Relaxed structures: AgVOSe

In AgVOSe, every Ag atom was replaced by Na, K, Cu or Au. Each began in the structure of AgVOSe, and the atoms and the lattice relaxed within its symmetry.

AgVOSe (Pmm2), spin-polarized, relaxed in PBEsol (VASP):
{"group": "Pmm2", "cell": {"a": 3.523, "b": 3.714, "c": 5.436}, "sites": [["Ag", "1d", 0.5, 0.5, 0.5631], ["O", "1c", 0.5, 0, 0.8218], ["Se", "1b", 0, 0.5, 0.2142], ["V", "1a", 0, 0, 0.9308]]}

AuVOSe (Pmm2), held on the lattice of AgVOSe, spin-polarized, relaxed in PBEsol (VASP):
{"group": "Pmm2", "cell": {"a": 3.523, "b": 3.714, "c": 5.436}, "sites": [["Au", "1d", 0.5, 0.5, 0.5421], ["O", "1c", 0.5, 0, 0.8686], ["Se", "1b", 0, 0.5, 0.2067], ["V", "1a", 0, 0, 0.9124]]}
